Relaxed crystal structures

Ba2GdWO6 (R-3), relaxed in r2SCAN+U:
{"group": "R-3", "cell": {"a": 6.038, "c": 14.424}, "sites": [["Ba", "6c", 0, 0, 0.2516], ["Gd", "3a", 0, 0, 0], ["W", "3b", 0, 0, 0.5], ["O", "18f", 0.0212, 0.4743, 0.2433]]}

Ra2GdWO6 (I4/mmm), relaxed in r2SCAN+U:
{"group": "I4/mmm", "cell": {"a": 6.096, "c": 8.463}, "sites": [["Ra", "4d", 0, 0.5, 0.25], ["Gd", "2a", 0, 0, 0], ["W", "2b", 0, 0, 0.5], ["O", "4e", 0, 0, 0.2728], ["O", "8h", 0.2645, 0.2645, 0]]}

Cd2MnWO6 (R3), relaxed in r2SCAN+U:
{"group": "R3", "cell": {"a": 5.46, "c": 14.563}, "sites": [["Cd", "3a", 0, 0, 0.355], ["Cd", "3a", 0, 0, 0.627], ["Mn", "3a", 0, 0, 0.8488], ["W", "3a", 0, 0, 0.1405], ["O", "9b", 0.2808, 1.0024, 0.2277], ["O", "9b", 0.3181, 0.2746, 0.076]]}

Ra2GdWO6 (P63/mmc), relaxed in r2SCAN+U:
{"group": "P6_3/mmc", "cell": {"a": 6.184, "c": 19.732}, "sites": [["Ra", "2a", 0, 0, 0], ["Ra", "4f", "1/3", "2/3", 0.1318], ["Ra", "2d", "1/3", "2/3", 0.75], ["Gd", "4f", "1/3", "2/3", 0.5622], ["W", "4e", 0, 0, 0.1865], ["O", "6g", 0.5, 0, 0], ["O", "12k", 0.8474, 0.6948, 0.1355], ["O", "6h", 0.1538, 0.3076, 0.25]]}

Ra2GdWO6 (P63/mmc), relaxed in HSE06:
{"group": "P6_3/mmc", "cell": {"a": 6.184, "c": 19.683}, "sites": [["Ra", "2a", 0, 0, 0], ["Ra", "4f", "1/3", "2/3", 0.1324], ["Ra", "2d", "1/3", "2/3", 0.75], ["Gd", "4f", "1/3", "2/3", 0.562], ["W", "4e", 0, 0, 0.1867], ["O", "6g", 0.5, 0, 0], ["O", "12k", 0.848, 0.696, 0.1358], ["O", "6h", 0.1527, 0.3054, 0.25]]}

Ra2GdWO6 (P-6m2), relaxed in r2SCAN+U:
{"group": "P-6m2", "cell": {"a": 6.149, "c": 29.514}, "sites": [["Ra", "1a", 0, 0, 0], ["Ra", "2h", "1/3", "2/3", 0.0798], ["Ra", "2i", "2/3", "1/3", 0.17], ["Ra", "2g", 0, 0, 0.2491], ["Ra", "2h", "1/3", "2/3", 0.3335], ["Ra", "2i", "2/3", "1/3", 0.4204], ["Ra", "1b", 0, 0, 0.5], ["W", "2i", "2/3", "1/3", 0.0424], ["Gd", "2g", 0, 0, 0.1251], ["Gd", "2h", "1/3", "2/3", 0.2107], ["W", "2i", "2/3", "1/3", 0.2954], ["Gd", "2g", 0, 0, 0.3744], ["W", "2h", "1/3", "2/3", 0.4576], ["O", "3j", 0.5122, 0.4878, 0], ["O", "6n", 0.8198, 0.1802, 0.0767], ["O", "6n", 0.1657, 0.8343, 0.1682], ["O", "6n", 0.5123, 0.4877, 0.2597], ["O", "6n", 0.822, 0.178, 0.3354], ["O", "6n", 0.1792, 0.8208, 0.4233], ["O", "3k", 0.4871, 0.5129, 0.5]]}

Ra2GdWO6 (Cmc21), relaxed in r2SCAN+U:
{"group": "Cmc2_1", "cell": {"a": 6.128, "b": 10.538, "c": 19.976}, "sites": [["Ra", "4a", 0, 0.0033, 0], ["Ra", "4a", 0, 0.3292, 0.134], ["Ra", "4a", 0, 0.3285, 0.3668], ["Ra", "4a", 0, 0.338, 0.7548], ["Gd", "4a", 0, 0.0025, 0.6789], ["Gd", "4a", 0, 0.3356, 0.9439], ["W", "4a", 0, 0.0038, 0.8234], ["W", "4a", 0, 0.3317, 0.5634], ["O", "4a", 0, 0.1491, 0.2622], ["O", "4a", 0, 0.1603, 0.8795], ["O", "4a", 0, 0.1933, 0.6281], ["O", "4a", 0, 0.4731, 0.505], ["O", "8b", 0.2264, 0.0814, 0.7643], ["O", "8b", 0.2318, 0.4169, 0.6211], ["O", "8b", 0.2352, 0.0737, 0.3764], ["O", "8b", 0.2365, 0.2411, 0.512]]}

Mg2MnWO6 (R3), relaxed in r2SCAN+U:
{"group": "R3", "cell": {"a": 5.181, "c": 27.996}, "sites": [["W", "3a", 0, 0, 0.0755], ["W", "3a", 0, 0, 0.5752], ["Mn", "3a", 0, 0, 0.1794], ["Mn", "3a", 0, 0, 0.3199], ["Mg", "3a", 0, 0, 0.6776], ["Mg", "3a", 0, 0, 0.8199], ["Mg", "3a", 0, 0, 0.4273], ["Mg", "3a", 0, 0, 0.9268], ["O", "9b", 0.7102, 0.0071, 0.121], ["O", "9b", 0.7101, 0.9962, 0.6215], ["O", "9b", 0.6707, 0.697, 0.0426], ["O", "9b", 0.6639, 0.7111, 0.5418]]}
